Relaxed point defects in Bi12SiO20 (I23)

Each is one defect in a periodic cell, named by the atoms that it adds and removes. Nearby atoms may have rearranged, and its site needn't be the most stable one. Unless it was free, the lattice is the bulk crystal's, which may come from another functional.

One interstitial Cl atom (Bi24ClO40Si2, charge +1), loosely relaxed in r2SCAN:
67
Lattice="0 0 -10.1467 0 10.1467 0 10.1467 0 0" pbc="T T T"
Bi 8.363 6.94 -10.059
O 3.722 7.621 -9.985
Bi 1.763 3.262 -9.941
O 9.214 0.952 -9.262
O 0.924 9.148 -9.183
O 7.778 5.145 -8.891
O 2.641 4.917 -8.732
Bi 4.989 3.2 -8.49
Bi 3.188 0.059 -8.359
Bi 4.837 6.749 -8.273
Bi 6.804 9.778 -8.323
O 2.177 2.043 -8.125
O 8.128 7.968 -8.086
Cl 7.936 2.207 -7.919
O 4.99 1.232 -7.778
O 0.161 6.425 -7.564
O 0.095 3.809 -7.453
O 5.122 8.698 -7.524
O 3.043 7.103 -7.076
O 6.964 3.171 -6.935
Bi 8.492 5.157 -6.923
Bi 9.945 8.384 -6.863
Bi 0.371 1.798 -6.804
Bi 1.915 5.196 -6.76
O 2.506 10.046 -6.388
O 7.461 10.046 -6.315
O 4.131 4.114 -6.044
O 6.066 6.011 -6.013
O 8.738 7.497 -5.212
Bi 3.259 8.316 -5.215
O 1.451 2.599 -5.121
Si 5.099 5.047 -5.078
Bi 6.951 1.641 -4.959
O 8.923 2.351 -4.982
O 1.297 7.619 -4.953
Bi 6.761 8.218 -4.932
Bi 3.407 1.868 -4.839
O 6.036 4.077 -4.118
O 4.145 6.003 -4.116
O 2.538 0.15 -3.717
O 7.588 9.963 -3.701
Bi 8.291 5.3 -3.377
Bi 1.85 4.924 -3.253
Bi 10.102 1.778 -3.187
Bi 0.132 8.377 -3.197
O 3.056 3.063 -3.043
O 7.091 7.092 -3.027
O 5.239 1.395 -2.627
O 0.116 3.748 -2.499
O 10.001 6.422 -2.508
O 4.968 8.836 -2.522
O 8.115 2.007 -2.166
O 1.982 8.168 -1.972
Bi 4.966 3.372 -1.909
Bi 5.228 6.877 -1.827
Bi 3.224 10.007 -1.765
Bi 6.898 0.188 -1.743
O 7.539 5.005 -1.433
O 2.533 5.191 -1.289
O 9.224 9.207 -1.01
O 1.032 0.931 -0.929
Bi 8.355 3.318 -0.353
O 3.725 2.57 -0.157
O 6.34 2.669 -0.087
Bi 1.766 6.936 -0.133
O 6.393 7.627 -0.083
Si 0.025 10.132 -0.017

One interstitial Cl atom (Bi48ClO80Si4, charge -1), relaxed in r2SCAN:
133
Lattice="-10.1467 -10.1467 0 -10.1467 0 -10.1467 0 -10.1467 -10.1467" pbc="T T T"
O -18.258 -18.267 -18.315
O -12.178 -12.166 -18.311
Bi -10.004 -8.221 -17.161
Bi -10.283 -12.075 -17.15
O -7.553 -10.278 -16.574
O -12.757 -10.018 -16.566
O -16.177 -16.173 -16.182
O -14.269 -14.274 -16.185
O -11.504 -12.854 -15.435
O -8.794 -7.438 -15.436
Si -15.222 -15.221 -15.229
Cl -10.154 -10.145 -15.222
Bi -13.4 -12.01 -15.101
Bi -6.899 -8.277 -15.099
O -8.791 -12.85 -15.002
O -11.512 -7.437 -14.998
O -14.279 -16.181 -14.268
O -16.165 -14.261 -14.267
O -12.752 -10.272 -13.866
O -7.553 -10.016 -13.865
Bi -12.009 -15.108 -13.432
Bi -8.289 -5.173 -13.434
Bi -10.004 -12.067 -13.278
Bi -10.289 -8.22 -13.286
O -13.172 -13.219 -13.209
O -7.125 -7.067 -13.215
O -10.013 -16.638 -12.653
O -15.343 -11.486 -12.676
O -5.194 -11.487 -12.69
O -15.1 -8.801 -12.691
O -4.956 -8.802 -12.681
O -10.281 -3.651 -12.652
O -10.239 -14.064 -12.586
O -10.056 -6.225 -12.591
O -12.162 -18.29 -12.17
O -18.283 -12.145 -12.168
O -8.113 -12.171 -12.122
O -12.178 -8.127 -12.12
Bi -15.031 -13.439 -11.991
Bi -5.266 -6.85 -11.995
Bi -17.064 -10.299 -11.92
Bi -6.896 -10.296 -11.92
Bi -13.401 -9.994 -11.919
Bi -3.232 -9.99 -11.921
O -12.756 -15.369 -11.494
O -7.593 -15.115 -11.48
O -12.705 -5.181 -11.48
O -7.541 -4.916 -11.497
O -11.114 -11.104 -11.007
O -9.182 -9.193 -11.007
Bi -11.931 -17.072 -10.336
Bi -8.35 -13.4 -10.27
O -13.879 -12.655 -10.265
O -3.747 -12.677 -10.275
O -16.551 -7.613 -10.28
O -6.419 -7.639 -10.271
Bi -11.948 -6.892 -10.272
Bi -8.366 -3.217 -10.335
Si -10.149 -10.148 -10.072
Bi -8.347 -17.036 -10.022
Bi -11.934 -13.366 -9.955
O -16.568 -12.653 -10.02
O -6.406 -12.681 -10.011
O -13.892 -7.612 -10.013
O -3.729 -7.635 -10.024
Bi -8.363 -6.927 -9.957
Bi -11.95 -3.251 -10.012
O -0.965 -9.187 -9.286
O -9.18 -0.953 -9.287
O -9.197 -11.104 -9.115
O -11.101 -9.194 -9.112
O -7.591 -15.324 -8.81
O -12.758 -15.068 -8.794
O -7.537 -5.231 -8.794
O -12.707 -4.964 -8.807
Bi -13.382 -10.302 -8.368
Bi -3.254 -10.297 -8.367
Bi -17.041 -9.996 -8.37
Bi -6.916 -9.993 -8.37
Bi -5.223 -13.449 -8.293
Bi -4.885 -6.85 -8.299
Bi -15.073 -6.847 -8.293
Bi -5.267 -3.297 -8.297
O -12.162 -12.148 -8.12
O -8.136 -8.146 -8.122
O -10.243 -16.371 -7.703
O -10.053 -3.924 -7.698
O -10.011 -13.8 -7.639
O -15.107 -11.49 -7.609
O -4.957 -11.489 -7.601
O -15.338 -8.806 -7.6
O -5.194 -8.804 -7.616
O -10.285 -6.495 -7.638
O -7.065 -13.196 -7.088
O -13.231 -7.099 -7.091
O -3.029 -7.07 -7.078
O -7.125 -3.081 -7.076
Bi -8.337 -15.035 -6.86
Bi -10.311 -11.88 -6.897
Bi -9.987 -8.415 -6.897
Bi -11.96 -5.259 -6.858
Bi -1.865 -5.181 -6.855
Bi -8.286 -4.975 -6.857
O -7.611 -10.267 -6.412
O -12.686 -10.027 -6.411
O -6.018 -6.033 -6.024
O -4.134 -4.109 -6.025
O -11.496 -12.688 -5.179
Bi -6.837 -11.991 -5.242
Bi -13.458 -8.3 -5.242
Bi -3.26 -8.277 -5.188
O -8.799 -7.604 -5.181
Bi -6.895 -1.869 -5.193
Si -5.076 -5.071 -5.063
O -8.796 -12.685 -4.962
O -11.5 -7.604 -4.966
Bi -6.84 -8.302 -4.902
Bi -3.307 -1.843 -4.9
O -4.121 -6.017 -4.107
O -6.031 -4.121 -4.11
O -12.683 -10.264 -3.732
O -7.612 -10.025 -3.731
Bi -8.337 -5.256 -3.284
Bi -1.811 -4.888 -3.282
Bi -9.986 -11.876 -3.246
Bi -10.313 -8.411 -3.248
O -7.065 -7.096 -3.056
O -3.081 -3.045 -3.049
Bi -5.223 -6.843 -1.85
Bi -4.925 -3.298 -1.848
O -9.196 -9.188 -1.033
O -0.955 -0.953 -1.031
Si -10.148 -10.144 -0.074
